Relaxed structures from a DFT study of C on S's site beside a vacancy of S in the same plane in free-standing monolayer 2H-MoS2

They can include metastable forms and reference structures, such as a clean host or a free molecule. Learned potentials proposed many of the starting structures, and made any amorphous part.

A slab (CMo36S70, charge -2, net moment 2 μB), relaxed in r2SCAN+rVV10:
107
Lattice="19.0338 0 0 -9.5169 16.4837 0 0 0 19" pbc="T T F"
S -0.014 1.82 7.8
S -1.591 4.607 7.889
S 1.612 4.603 7.922
S 3.202 1.815 7.986
S 12.675 1.824 8.047
S 15.853 1.822 7.96
S 4.767 4.581 8.047
S 14.242 4.577 7.973
S -3.179 7.345 7.984
S 3.18 7.335 8.05
S 0.008 7.363 7.968
S -1.585 10.091 8.046
S -7.918 15.554 8.012
S -4.741 15.557 8.047
S 7.914 15.559 8.016
S 6.356 1.828 8.061
S 9.513 1.829 8.077
S 7.929 4.579 8.084
S 11.09 4.577 8.068
S 6.345 7.327 8.087
S 9.512 7.326 8.09
S 12.68 7.327 8.061
S -4.762 10.078 8.062
S 1.592 10.086 8.062
S 4.759 10.077 8.088
S 7.927 10.074 8.095
S 11.1 10.074 8.085
S -6.341 12.816 8.068
S -3.168 12.823 8.069
S 0.003 12.827 8.075
S 3.172 12.822 8.084
S 6.34 12.82 8.08
S 9.513 12.819 8.07
S -1.58 15.566 8.074
S 1.581 15.564 8.075
S 4.749 15.562 8.052
Mo -1.526 2.777 9.426
Mo -0.004 5.471 9.432
Mo -0.007 0.077 9.508
Mo 1.521 2.73 9.452
Mo 14.302 2.759 9.549
Mo 15.864 5.452 9.458
Mo 3.17 0.005 9.569
Mo 6.342 -0.001 9.618
Mo 9.518 0 9.633
Mo 12.694 0.004 9.614
Mo 15.87 0.025 9.57
Mo 4.743 2.743 9.586
Mo 7.926 2.743 9.632
Mo 11.109 2.746 9.621
Mo 3.145 5.478 9.569
Mo 6.333 5.488 9.631
Mo 9.518 5.49 9.639
Mo 12.704 5.483 9.597
Mo -4.745 8.227 9.592
Mo -1.582 8.224 9.556
Mo 1.573 8.23 9.585
Mo 4.748 8.236 9.632
Mo 7.927 8.241 9.648
Mo 11.108 8.238 9.634
Mo -6.339 10.99 9.629
Mo -3.169 10.986 9.615
Mo -0.002 10.987 9.617
Mo 3.167 10.989 9.636
Mo 6.342 10.996 9.646
Mo 9.517 10.996 9.64
Mo -4.757 13.74 9.619
Mo -1.585 13.736 9.63
Mo 1.586 13.739 9.636
Mo 4.76 13.749 9.631
Mo -7.932 13.751 9.604
Mo 7.932 13.759 9.612
C -0.045 1.9 10.46
S 12.738 1.849 11.146
S 3.075 1.851 11.091
S 15.976 1.929 11.066
S 1.454 4.511 11.061
S 14.378 4.561 11.107
S -3.123 7.224 11.088
S -0.039 7.219 11.082
S -1.586 10.033 11.148
S -7.969 15.641 11.116
S 7.962 15.655 11.124
S 6.312 1.832 11.169
S 9.523 1.834 11.184
S 4.706 4.562 11.152
S 7.92 4.572 11.189
S 11.133 4.574 11.177
S 3.132 7.29 11.15
S 6.327 7.316 11.193
S 9.524 7.321 11.196
S 12.721 7.307 11.162
S -4.742 10.049 11.168
S 1.568 10.043 11.17
S 4.748 10.067 11.193
S 7.931 10.081 11.2
S 11.112 10.075 11.189
S -6.35 12.838 11.174
S -3.175 12.815 11.177
S -0.003 12.811 11.184
S 3.175 12.826 11.19
S 6.355 12.85 11.186
S 9.52 12.854 11.174
S -4.783 15.585 11.158
S -1.593 15.57 11.183
S 1.597 15.577 11.184
S 4.787 15.607 11.162

A slab (CMo36S70, charge -2, net moment 2 μB), relaxed in HSE06:
107
Lattice="18.902 0 0 -9.451 16.3696 0 0 0 19" pbc="T T F"
S -0.011 1.803 7.812
S -1.578 4.577 7.899
S 1.607 4.57 7.928
S 3.183 1.801 7.992
S 15.739 1.806 7.962
S 14.14 4.544 7.977
S -3.157 7.304 7.987
S 0.008 7.317 7.975
S -7.86 15.445 8.016
S 7.859 15.448 8.02
S 6.313 1.815 8.066
S 9.448 1.817 8.083
S 12.588 1.81 8.054
S 4.736 4.549 8.053
S 7.876 4.547 8.089
S 11.014 4.545 8.074
S 3.158 7.284 8.056
S 6.302 7.277 8.092
S 9.446 7.275 8.095
S 12.593 7.277 8.067
S -4.729 10.012 8.067
S -1.573 10.023 8.054
S 1.582 10.018 8.068
S 4.727 10.006 8.093
S 7.873 10.004 8.099
S 11.023 10.004 8.089
S -6.297 12.728 8.072
S -3.145 12.735 8.075
S 0.004 12.739 8.081
S 3.15 12.733 8.089
S 6.297 12.73 8.084
S 9.448 12.729 8.075
S -4.706 15.449 8.052
S -1.568 15.459 8.081
S 1.571 15.456 8.081
S 4.714 15.452 8.056
Mo -1.516 2.749 9.418
Mo 1.515 2.71 9.45
Mo 0.005 5.433 9.432
Mo -0.005 0.072 9.504
Mo 14.204 2.737 9.548
Mo 15.748 5.425 9.454
Mo 3.15 0.004 9.566
Mo 6.299 -0.001 9.616
Mo 9.453 0 9.631
Mo 12.607 0.002 9.612
Mo 15.759 0.022 9.565
Mo 4.712 2.724 9.584
Mo 7.872 2.724 9.63
Mo 11.032 2.727 9.619
Mo 3.128 5.44 9.568
Mo 12.615 5.445 9.595
Mo 6.291 5.45 9.628
Mo 9.453 5.452 9.636
Mo -4.714 8.175 9.589
Mo -1.572 8.17 9.557
Mo 1.565 8.176 9.583
Mo 4.717 8.179 9.629
Mo 7.873 8.184 9.644
Mo 11.03 8.182 9.631
Mo -6.296 10.915 9.626
Mo -3.148 10.912 9.614
Mo 0 10.912 9.616
Mo 3.146 10.913 9.634
Mo 6.299 10.919 9.642
Mo 9.452 10.92 9.636
Mo -4.724 13.645 9.617
Mo -1.574 13.641 9.628
Mo 1.576 13.644 9.633
Mo -7.877 13.655 9.601
Mo 4.728 13.652 9.627
Mo 7.878 13.662 9.607
C -0.046 1.889 10.456
S 3.055 1.837 11.081
S 12.65 1.835 11.136
S 15.865 1.908 11.054
S 1.454 4.478 11.054
S 4.676 4.53 11.142
S 14.276 4.53 11.096
S -3.106 7.18 11.079
S -0.034 7.171 11.073
S 3.112 7.24 11.14
S -1.575 9.966 11.14
S -7.913 15.533 11.105
S -4.749 15.477 11.148
S 7.908 15.545 11.111
S 6.27 1.82 11.159
S 9.458 1.822 11.174
S 7.867 4.541 11.179
S 11.056 4.543 11.166
S 6.285 7.265 11.182
S 9.459 7.271 11.185
S 12.632 7.258 11.151
S -4.711 9.981 11.158
S 1.56 9.974 11.16
S 4.717 9.998 11.182
S 7.877 10.011 11.188
S 11.035 10.006 11.178
S -6.307 12.75 11.163
S -3.154 12.727 11.168
S -0.002 12.724 11.174
S 3.154 12.737 11.179
S 6.312 12.76 11.174
S 9.455 12.765 11.162
S -1.582 15.463 11.173
S 1.587 15.469 11.174
S 4.755 15.496 11.15

A slab (CMo36S70, charge -2), relaxed in HSE06:
107
Lattice="18.902 0 0 -9.451 16.3696 0 0 0 19" pbc="T T F"
S 0.002 1.781 7.794
S -1.579 4.523 7.936
S 3.18 1.809 8.003
S 15.736 1.806 7.98
S 1.553 4.59 7.984
S 14.177 4.565 8.029
S -3.167 7.274 8.014
S 0.009 7.256 8.025
S -7.86 15.439 8.027
S 7.864 15.448 8.028
S 6.311 1.822 8.078
S 9.451 1.823 8.096
S 12.594 1.821 8.068
S 4.721 4.56 8.073
S 7.876 4.553 8.107
S 11.026 4.555 8.095
S 3.148 7.283 8.085
S 6.297 7.28 8.113
S 9.448 7.279 8.116
S 12.595 7.282 8.092
S -4.728 10.003 8.087
S -1.573 10.016 8.064
S 1.577 9.997 8.091
S 4.723 10.003 8.113
S 7.872 10.002 8.116
S 11.024 10.003 8.107
S -6.296 12.724 8.085
S -3.145 12.733 8.084
S 0.005 12.734 8.092
S 3.149 12.726 8.102
S 6.297 12.728 8.097
S 9.449 12.724 8.088
S -4.708 15.452 8.062
S -1.567 15.461 8.089
S 1.574 15.459 8.092
S 4.717 15.453 8.068
Mo 0.004 0.076 9.513
Mo -1.447 2.684 9.455
Mo 1.504 2.711 9.457
Mo -0.086 5.421 9.514
Mo -3.077 5.46 9.506
Mo 3.146 0.005 9.576
Mo 6.299 0.002 9.624
Mo 9.454 0.002 9.64
Mo 12.611 0.007 9.623
Mo 15.764 0.016 9.574
Mo 4.71 2.73 9.597
Mo 7.872 2.727 9.642
Mo 11.036 2.731 9.633
Mo 14.197 2.759 9.568
Mo 3.119 5.45 9.597
Mo 6.286 5.453 9.645
Mo 12.625 5.462 9.62
Mo -4.708 8.172 9.62
Mo -1.579 8.162 9.573
Mo 1.555 8.161 9.62
Mo -6.294 10.914 9.643
Mo -3.147 10.909 9.625
Mo -0.002 10.906 9.629
Mo -4.723 13.645 9.626
Mo -1.573 13.641 9.635
Mo 1.576 13.642 9.643
Mo -7.876 13.65 9.615
Mo 4.727 13.65 9.639
Mo 7.882 13.659 9.62
Mo 9.456 5.456 9.655
Mo 4.711 8.18 9.653
Mo 7.871 8.185 9.664
Mo 11.032 8.186 9.654
Mo 3.142 10.908 9.651
Mo 6.298 10.919 9.658
Mo 9.452 10.919 9.652
C -0.038 1.895 10.494
S 3.047 1.842 11.089
S 15.857 1.9 11.051
S 1.448 4.476 11.078
S 14.297 4.556 11.11
S -3.084 7.199 11.134
S -0.068 7.177 11.122
S -7.913 15.531 11.117
S 7.916 15.542 11.124
S 6.268 1.821 11.17
S 9.459 1.823 11.185
S 12.65 1.841 11.152
S 4.673 4.531 11.16
S 7.866 4.542 11.194
S 11.06 4.545 11.184
S 3.111 7.241 11.175
S 6.284 7.266 11.202
S 9.458 7.273 11.205
S 12.631 7.266 11.18
S -4.707 9.986 11.178
S -1.576 9.965 11.152
S 1.553 9.974 11.182
S 4.714 10.002 11.202
S 7.876 10.013 11.206
S 11.035 10.011 11.198
S -3.152 12.729 11.176
S -0.003 12.724 11.182
S 3.152 12.738 11.191
S -6.303 12.752 11.177
S 6.312 12.763 11.187
S 9.456 12.765 11.176
S -4.75 15.479 11.155
S -1.581 15.463 11.18
S 1.588 15.47 11.182
S 4.759 15.496 11.16

A slab (CMo36S70, charge +2), relaxed in HSE06:
107
Lattice="18.902 0 0 -9.451 16.3696 0 0 0 19" pbc="T T F"
S -0.027 1.835 7.933
S -1.619 4.588 7.858
S 1.595 4.627 7.881
S -3.192 7.283 7.934
S 0.016 7.287 7.917
S -7.835 15.401 7.919
S 7.816 15.399 7.928
S 3.184 1.836 7.959
S 6.315 1.833 8.024
S 9.457 1.83 8.039
S 12.605 1.837 8.029
S 15.766 1.854 7.966
S 4.734 4.563 8.017
S 7.878 4.55 8.044
S 11.021 4.552 8.041
S 14.159 4.579 7.968
S 3.167 7.296 8.001
S 6.303 7.272 8.035
S 9.443 7.265 8.04
S 12.582 7.271 8.018
S -4.735 10 7.997
S -1.577 10.02 7.977
S 1.583 10.013 7.999
S 4.724 9.998 8.024
S 7.867 9.981 8.029
S 11.021 9.982 8.018
S -6.292 12.704 7.995
S -3.146 12.738 8.001
S 0.006 12.746 8.01
S 3.151 12.735 8.022
S 6.283 12.7 8.01
S 9.441 12.692 7.997
S -4.709 15.459 7.996
S -1.568 15.474 8.023
S 1.582 15.474 8.03
S 4.722 15.464 8.014
Mo 1.581 2.831 9.437
Mo -0.047 5.43 9.394
Mo 9.439 16.248 9.428
Mo 15.777 0.002 9.532
Mo 14.222 2.756 9.538
Mo -1.577 2.852 9.457
Mo -3.133 5.467 9.451
Mo 3.126 5.477 9.534
Mo -1.58 8.158 9.482
Mo 1.565 8.175 9.53
Mo 14.176 8.181 9.544
Mo -3.154 10.908 9.539
Mo -0.001 10.91 9.542
Mo -4.731 13.638 9.546
Mo 7.867 13.618 9.538
Mo 11.027 13.623 9.526
Mo -6.315 16.364 9.515
Mo 6.294 0.01 9.564
Mo 9.457 0.009 9.58
Mo 12.619 0.018 9.572
Mo 4.714 2.733 9.554
Mo 7.877 2.732 9.589
Mo 11.036 2.737 9.588
Mo 6.292 5.458 9.586
Mo 9.453 5.456 9.596
Mo 12.616 5.462 9.572
Mo 4.72 8.184 9.575
Mo 7.872 8.177 9.589
Mo 11.023 8.178 9.579
Mo 3.147 10.911 9.568
Mo 6.294 10.902 9.576
Mo 9.45 10.896 9.565
Mo 12.602 10.902 9.557
Mo -1.575 13.644 9.559
Mo 1.578 13.647 9.57
Mo 4.735 13.643 9.565
C 0.029 1.716 10.047
S 3.068 1.841 11.042
S 15.881 1.904 11.038
S 1.452 4.55 11.034
S -3.109 7.228 11.034
S -0.054 7.183 11.01
S 6.279 1.824 11.12
S 9.457 1.82 11.137
S 12.645 1.844 11.112
S 7.867 4.547 11.142
S 4.682 4.555 11.108
S 11.046 4.551 11.135
S 14.275 4.566 11.069
S 3.119 7.275 11.103
S 6.287 7.273 11.136
S 9.452 7.275 11.141
S 12.618 7.28 11.116
S -4.714 9.997 11.098
S -1.577 9.965 11.065
S 1.555 9.984 11.096
S 4.713 10.001 11.126
S 7.874 10.001 11.128
S 11.032 10.002 11.12
S -6.307 12.73 11.095
S -3.155 12.725 11.096
S -0.004 12.722 11.105
S 3.153 12.734 11.117
S 6.305 12.73 11.115
S 9.451 12.726 11.092
S -7.899 15.468 11.057
S -4.753 15.466 11.088
S -1.583 15.46 11.115
S 1.589 15.467 11.121
S 4.758 15.479 11.101
S 7.902 15.466 11.074

A slab (CMo36S70, charge +1, net moment 1 μB), relaxed in HSE06:
107
Lattice="18.902 0 0 -9.451 16.3696 0 0 0 19" pbc="T T F"
S -0.023 1.807 7.835
S 1.577 4.611 7.943
S 3.179 1.813 7.984
S 6.313 1.826 8.046
S 12.609 1.833 8.044
S 15.754 1.812 7.957
S -1.595 4.583 7.951
S 4.721 4.558 8.045
S 14.163 4.58 7.989
S -3.185 7.285 7.977
S 0.023 7.291 7.968
S 3.158 7.288 8.044
S 12.586 7.28 8.049
S -4.733 10.005 8.036
S -1.573 10.012 8.023
S 1.585 10.012 8.041
S -6.29 12.717 8.034
S -3.141 12.732 8.037
S 0.009 12.738 8.046
S 6.289 12.715 8.048
S 9.447 12.719 8.036
S -7.839 15.425 7.978
S 7.838 15.425 7.986
S -4.7 15.452 8.022
S -1.561 15.466 8.048
S 4.718 15.456 8.034
S 9.458 1.83 8.06
S 7.873 4.554 8.066
S 11.02 4.557 8.058
S 6.298 7.275 8.067
S 9.443 7.276 8.068
S 4.726 10 8.062
S 7.87 9.996 8.064
S 11.019 9.998 8.054
S 3.152 12.732 8.055
S 1.581 15.468 8.053
Mo -1.555 2.736 9.432
Mo 1.526 2.742 9.458
Mo 14.233 2.754 9.545
Mo -3.148 5.471 9.49
Mo -0.02 5.459 9.462
Mo -1.578 8.154 9.532
Mo -6.299 16.367 9.544
Mo 9.449 16.36 9.476
Mo 6.304 0.003 9.587
Mo 9.46 0.007 9.602
Mo 12.617 0.013 9.592
Mo 15.763 0.014 9.555
Mo 4.708 2.725 9.572
Mo 7.876 2.733 9.607
Mo 11.042 2.74 9.602
Mo 3.118 5.461 9.572
Mo 6.287 5.455 9.61
Mo 9.451 5.459 9.616
Mo 12.612 5.46 9.593
Mo -4.724 8.184 9.581
Mo 1.566 8.182 9.578
Mo 4.718 8.183 9.611
Mo 7.871 8.184 9.618
Mo 11.023 8.186 9.608
Mo -6.3 10.91 9.593
Mo -3.15 10.907 9.579
Mo 0.002 10.909 9.584
Mo 3.149 10.913 9.605
Mo 6.297 10.912 9.61
Mo 9.449 10.915 9.601
Mo -7.869 13.644 9.564
Mo -4.721 13.639 9.58
Mo -1.57 13.642 9.592
Mo 1.581 13.647 9.6
Mo 4.73 13.647 9.597
Mo 7.869 13.643 9.574
C -0.006 1.789 10.299
S 3.069 1.827 11.068
S 6.279 1.82 11.137
S 12.659 1.845 11.123
S 15.873 1.886 11.068
S 1.458 4.519 11.055
S 4.681 4.537 11.133
S 14.262 4.557 11.091
S -3.118 7.225 11.082
S -0.04 7.207 11.07
S 3.123 7.264 11.139
S 12.614 7.277 11.143
S -4.717 9.999 11.134
S -1.576 9.967 11.109
S 1.562 9.992 11.139
S -6.301 12.742 11.128
S -3.149 12.726 11.132
S 0 12.726 11.139
S 3.154 12.739 11.15
S 6.306 12.745 11.145
S 9.454 12.752 11.128
S -7.891 15.495 11.079
S -4.738 15.467 11.118
S -1.575 15.462 11.141
S 1.59 15.472 11.146
S 4.751 15.485 11.129
S 7.898 15.497 11.088
S 9.462 1.825 11.152
S 7.866 4.547 11.16
S 11.044 4.551 11.153
S 6.289 7.27 11.163
S 9.452 7.277 11.165
S 4.718 10.003 11.159
S 7.877 10.01 11.159
S 11.029 10.011 11.151

A slab (CMo36S70), relaxed in HSE06:
107
Lattice="18.902 0 0 -9.451 16.3696 0 0 0 19" pbc="T T F"
S -0.023 1.805 7.825
S -1.594 4.593 7.85
S 15.749 1.815 7.936
S 1.568 4.61 7.933
S 3.194 1.808 7.963
S 6.317 1.824 8.047
S 12.597 1.824 8.033
S 4.719 4.56 8.049
S 14.166 4.574 7.969
S -3.176 7.282 7.963
S 0.017 7.281 7.964
S 3.157 7.285 8.05
S 12.585 7.279 8.047
S -4.732 10.003 8.039
S -1.571 10.018 8.02
S 1.585 10.007 8.049
S -6.292 12.714 8.042
S -3.141 12.731 8.041
S 9.445 12.719 8.05
S -7.845 15.423 7.981
S -4.699 15.448 8.023
S 7.846 15.426 7.992
S 4.719 15.454 8.037
S 9.455 1.827 8.063
S 7.871 4.555 8.075
S 11.018 4.555 8.058
S 6.297 7.276 8.081
S 9.441 7.276 8.08
S 4.726 9.999 8.079
S 7.869 9.997 8.081
S 11.017 9.999 8.066
S 0.01 12.737 8.052
S 3.154 12.729 8.067
S 6.291 12.716 8.064
S -1.561 15.463 8.052
S 1.579 15.462 8.057
Mo 1.538 2.729 9.424
Mo -1.567 2.798 9.383
Mo -3.107 5.441 9.446
Mo -0.07 5.431 9.443
Mo -0.004 0.006 9.473
Mo 3.151 0.002 9.536
Mo 15.767 0.029 9.547
Mo 14.228 2.749 9.523
Mo -1.578 8.156 9.52
Mo 6.304 0.001 9.588
Mo 9.459 0.005 9.605
Mo 12.616 0.012 9.59
Mo 4.708 2.722 9.567
Mo 7.875 2.73 9.611
Mo 11.042 2.737 9.6
Mo 3.103 5.453 9.568
Mo 6.283 5.453 9.619
Mo 9.453 5.456 9.622
Mo 12.622 5.458 9.58
Mo -4.718 8.171 9.571
Mo 1.561 8.169 9.576
Mo 4.713 8.177 9.623
Mo 7.87 8.182 9.633
Mo 11.028 8.182 9.615
Mo -6.296 10.907 9.6
Mo -3.148 10.904 9.581
Mo 0 10.906 9.588
Mo 3.146 10.909 9.616
Mo 6.297 10.913 9.627
Mo 9.449 10.915 9.616
Mo -7.868 13.644 9.571
Mo -4.721 13.638 9.584
Mo -1.571 13.64 9.596
Mo 1.58 13.645 9.608
Mo 4.731 13.65 9.607
Mo 7.87 13.653 9.585
C -0.041 1.846 10.271
S 15.879 1.921 11.047
S 1.417 4.486 11.034
S 3.062 1.83 11.058
S 6.275 1.818 11.137
S 12.665 1.848 11.114
S 4.667 4.529 11.131
S 14.296 4.548 11.066
S -3.098 7.191 11.062
S -0.061 7.18 11.059
S 3.108 7.249 11.142
S 12.628 7.265 11.14
S -4.709 9.982 11.133
S -1.576 9.958 11.106
S 1.554 9.978 11.143
S -6.299 12.741 11.134
S -3.15 12.723 11.134
S -0.002 12.722 11.144
S 9.457 12.76 11.139
S -7.896 15.508 11.074
S -4.744 15.471 11.116
S -1.577 15.461 11.144
S 1.592 15.473 11.148
S 4.758 15.5 11.129
S 7.898 15.526 11.088
S 9.465 1.825 11.152
S 7.867 4.543 11.166
S 11.061 4.548 11.15
S 6.284 7.265 11.175
S 9.458 7.272 11.173
S 4.713 9.999 11.172
S 7.877 10.01 11.175
S 11.034 10.007 11.159
S 3.153 12.739 11.158
S 6.308 12.753 11.157

A slab (CMo36S70, charge -1, net moment 1 μB), relaxed in HSE06:
107
Lattice="18.902 0 0 -9.451 16.3696 0 0 0 19" pbc="T T F"
S -0.017 1.799 7.809
S -1.582 4.558 7.899
S 3.179 1.809 7.985
S 15.747 1.807 7.965
S 1.559 4.599 7.96
S 14.174 4.564 8
S -3.169 7.28 7.992
S 0.014 7.271 7.996
S -1.572 10.017 8.045
S -7.858 15.439 8.006
S 7.855 15.442 8.014
S -4.707 15.452 8.044
S 6.31 1.824 8.064
S 9.452 1.825 8.081
S 12.598 1.822 8.055
S 4.717 4.56 8.063
S 7.872 4.554 8.092
S 11.023 4.554 8.077
S 3.152 7.283 8.07
S 6.296 7.278 8.099
S 9.444 7.277 8.098
S 12.592 7.28 8.07
S -4.731 10.005 8.064
S 1.581 10.004 8.073
S 4.725 10.002 8.098
S 7.869 10.001 8.1
S 11.02 10.002 8.087
S -6.298 12.724 8.065
S -3.145 12.733 8.065
S 0.007 12.736 8.075
S 3.151 12.728 8.087
S 6.295 12.725 8.083
S 9.446 12.724 8.07
S -1.566 15.463 8.073
S 1.576 15.461 8.077
S 4.718 15.453 8.056
Mo -1.507 2.741 9.425
Mo 1.509 2.719 9.443
Mo -0.003 0.056 9.496
Mo 14.218 2.749 9.55
Mo -0.07 5.425 9.48
Mo -3.092 5.45 9.48
Mo 3.145 0.005 9.557
Mo 6.298 0.002 9.608
Mo 9.455 0.004 9.625
Mo 12.613 0.009 9.61
Mo 15.765 0.021 9.566
Mo 4.703 2.727 9.584
Mo 7.871 2.73 9.628
Mo 11.039 2.734 9.618
Mo 3.108 5.449 9.586
Mo 6.283 5.453 9.634
Mo 9.454 5.456 9.639
Mo 12.625 5.458 9.601
Mo -4.714 8.172 9.596
Mo -1.577 8.159 9.551
Mo 1.559 8.166 9.6
Mo 4.712 8.179 9.64
Mo 7.871 8.184 9.649
Mo 11.03 8.184 9.634
Mo -6.297 10.913 9.622
Mo -3.148 10.908 9.605
Mo -0.001 10.907 9.612
Mo 3.144 10.909 9.636
Mo 6.297 10.917 9.644
Mo 9.45 10.918 9.635
Mo -4.724 13.644 9.606
Mo -1.573 13.642 9.618
Mo 1.577 13.644 9.628
Mo -7.877 13.653 9.594
Mo 4.729 13.651 9.626
Mo 7.878 13.659 9.605
C -0.041 1.875 10.435
S 3.049 1.837 11.075
S 12.658 1.844 11.135
S 15.868 1.906 11.056
S 1.429 4.476 11.061
S 4.669 4.529 11.148
S 14.296 4.549 11.09
S -3.093 7.198 11.099
S -0.061 7.178 11.091
S -1.577 9.963 11.132
S -7.909 15.526 11.098
S -4.75 15.477 11.137
S 4.757 15.496 11.149
S 7.911 15.538 11.11
S 6.268 1.821 11.154
S 9.46 1.825 11.17
S 7.866 4.543 11.18
S 11.06 4.548 11.168
S 3.11 7.245 11.161
S 6.284 7.266 11.19
S 9.458 7.273 11.189
S 12.63 7.264 11.16
S -4.71 9.986 11.156
S 1.554 9.977 11.165
S 4.715 10.001 11.189
S 7.877 10.012 11.191
S 11.034 10.01 11.178
S -6.305 12.75 11.156
S -3.153 12.727 11.156
S -0.004 12.724 11.166
S 3.152 12.739 11.178
S 6.312 12.759 11.174
S 9.456 12.764 11.159
S -1.582 15.464 11.164
S 1.589 15.472 11.168

A slab (CMo36S70, charge +2), relaxed in r2SCAN+rVV10:
107
Lattice="19.0338 0 0 -9.5169 16.4837 0 0 0 19" pbc="T T F"
S -0.019 1.835 7.825
S -1.61 4.611 7.891
S 1.586 4.636 7.917
S 0.018 7.339 7.944
S 3.197 1.828 7.979
S 6.354 1.842 8.04
S 12.7 1.849 8.045
S 15.877 1.841 7.96
S 4.749 4.588 8.038
S 14.266 4.607 7.983
S -3.2 7.332 7.961
S 3.182 7.337 8.029
S 12.673 7.328 8.046
S -4.766 10.072 8.028
S -1.585 10.086 8.008
S 1.596 10.077 8.032
S 11.097 10.065 8.047
S -6.338 12.808 8.025
S -3.166 12.825 8.026
S 0.008 12.83 8.035
S 3.176 12.822 8.049
S 6.336 12.799 8.04
S 9.511 12.805 8.026
S -7.894 15.54 7.968
S 7.892 15.535 7.972
S -4.735 15.563 8.01
S -1.577 15.579 8.04
S 4.756 15.568 8.035
S 9.521 1.844 8.056
S 7.926 4.585 8.063
S 11.099 4.588 8.063
S 6.342 7.323 8.06
S 9.507 7.324 8.066
S 4.759 10.067 8.054
S 7.925 10.063 8.059
S 1.594 15.58 8.05
Mo -1.553 2.797 9.438
Mo -0.042 5.479 9.435
Mo 1.541 2.78 9.463
Mo -3.143 5.495 9.479
Mo -1.588 8.216 9.52
Mo -6.341 16.48 9.546
Mo 9.51 16.466 9.477
Mo 6.342 0.004 9.588
Mo 9.525 0.009 9.603
Mo 12.705 0.02 9.596
Mo 15.879 0.01 9.558
Mo 4.739 2.745 9.576
Mo 7.926 2.752 9.611
Mo 11.116 2.752 9.61
Mo 14.336 2.771 9.551
Mo 3.131 5.499 9.565
Mo 6.329 5.49 9.613
Mo 9.517 5.497 9.622
Mo 12.706 5.498 9.598
Mo -4.749 8.241 9.58
Mo 1.571 8.229 9.569
Mo 4.75 8.236 9.609
Mo 7.922 8.24 9.621
Mo 11.1 8.239 9.612
Mo -6.345 10.99 9.591
Mo -3.173 10.984 9.573
Mo 0.002 10.986 9.578
Mo 3.169 10.99 9.603
Mo 6.34 10.983 9.611
Mo 9.52 10.988 9.602
Mo -7.929 13.738 9.562
Mo -4.756 13.739 9.578
Mo -1.584 13.742 9.588
Mo 1.589 13.739 9.599
Mo 4.77 13.741 9.597
Mo 7.926 13.741 9.573
C 0.011 1.785 10.275
S 3.089 1.843 11.078
S 6.32 1.832 11.149
S 12.744 1.857 11.138
S 16.008 1.921 11.063
S 1.446 4.559 11.059
S 4.703 4.574 11.14
S 14.387 4.588 11.091
S -0.053 7.237 11.058
S -3.125 7.266 11.071
S 3.136 7.311 11.141
S 12.709 7.328 11.146
S -1.585 10.039 11.11
S -4.746 10.071 11.135
S 1.568 10.054 11.138
S -6.347 12.833 11.135
S -3.171 12.819 11.135
S -0.003 12.814 11.144
S 9.519 12.839 11.136
S -7.947 15.605 11.089
S -4.772 15.575 11.131
S -1.591 15.571 11.148
S 4.788 15.594 11.134
S 7.956 15.602 11.103
S 9.521 1.834 11.164
S 7.916 4.576 11.173
S 11.124 4.579 11.16
S 6.327 7.318 11.173
S 9.517 7.327 11.175
S 4.747 10.069 11.164
S 7.931 10.079 11.166
S 11.109 10.082 11.159
S 3.175 12.826 11.155
S 6.354 12.832 11.153
S 1.598 15.577 11.152

A slab (CMo36S70, charge +2), relaxed in rev-vdW-DF2:
107
Lattice="19.0201 0 0 -9.5101 16.4719 0 0 0 19" pbc="T T F"
S -0.018 1.835 7.816
S -1.613 4.604 7.867
S 1.59 4.632 7.902
S -3.199 7.327 7.94
S 0.018 7.334 7.924
S 3.194 1.827 7.968
S 6.352 1.841 8.029
S 9.517 1.841 8.04
S 12.689 1.848 8.029
S 15.867 1.841 7.952
S 4.752 4.583 8.023
S 7.922 4.58 8.047
S 11.09 4.584 8.043
S 14.252 4.604 7.966
S 3.18 7.331 8.012
S 6.34 7.318 8.041
S 9.501 7.316 8.045
S 12.663 7.321 8.024
S -4.762 10.063 8.006
S -1.584 10.081 7.987
S 1.596 10.072 8.01
S 4.756 10.06 8.033
S 7.919 10.054 8.038
S 11.092 10.056 8.027
S -6.333 12.798 8.009
S -3.161 12.817 8.009
S 0.01 12.821 8.016
S 3.173 12.814 8.03
S 6.333 12.791 8.024
S 9.504 12.794 8.009
S -7.887 15.53 7.956
S -4.729 15.55 7.998
S 7.886 15.528 7.961
S -1.574 15.568 8.025
S 1.595 15.569 8.033
S 4.751 15.555 8.017
Mo -1.549 2.803 9.445
Mo -0.049 5.47 9.423
Mo 1.539 2.784 9.461
Mo 14.325 2.768 9.549
Mo -3.142 5.49 9.47
Mo -1.586 8.208 9.511
Mo -6.334 16.466 9.546
Mo 9.504 16.455 9.482
Mo 6.339 0.005 9.588
Mo 9.52 0.008 9.601
Mo 12.698 0.021 9.593
Mo 15.863 0.009 9.557
Mo 4.734 2.741 9.578
Mo 7.927 2.749 9.611
Mo 11.106 2.751 9.608
Mo 3.132 5.493 9.56
Mo 6.326 5.489 9.61
Mo 9.512 5.492 9.618
Mo 12.695 5.496 9.591
Mo -4.746 8.233 9.573
Mo 1.57 8.224 9.561
Mo 4.748 8.231 9.602
Mo 7.919 8.233 9.615
Mo 11.091 8.232 9.605
Mo -6.339 10.979 9.586
Mo -3.172 10.974 9.566
Mo 0.003 10.978 9.572
Mo 3.168 10.982 9.597
Mo 6.335 10.974 9.605
Mo 9.514 10.977 9.596
Mo -7.924 13.729 9.559
Mo -4.752 13.725 9.576
Mo -1.579 13.731 9.585
Mo 1.587 13.729 9.595
Mo 4.767 13.731 9.593
Mo 7.924 13.73 9.571
C -0.003 1.778 10.297
S 3.084 1.843 11.086
S 12.733 1.858 11.15
S 15.99 1.916 11.078
S 1.444 4.559 11.064
S 14.375 4.586 11.102
S -0.053 7.23 11.064
S -3.125 7.261 11.077
S 3.134 7.308 11.147
S -1.584 10.026 11.114
S 1.568 10.046 11.146
S -4.742 10.059 11.145
S -6.343 12.82 11.143
S -3.166 12.806 11.144
S 9.513 12.824 11.145
S -7.939 15.589 11.103
S -4.767 15.559 11.142
S 4.782 15.579 11.148
S 7.945 15.59 11.116
S 6.32 1.833 11.16
S 9.519 1.832 11.177
S 4.703 4.573 11.151
S 7.912 4.575 11.183
S 11.118 4.578 11.172
S 6.325 7.316 11.181
S 9.512 7.321 11.184
S 12.698 7.323 11.155
S 4.744 10.061 11.173
S 7.925 10.07 11.174
S 11.103 10.072 11.167
S -0.001 12.801 11.154
S 3.172 12.816 11.164
S 6.35 12.821 11.161
S -1.587 15.558 11.159
S 1.601 15.566 11.163
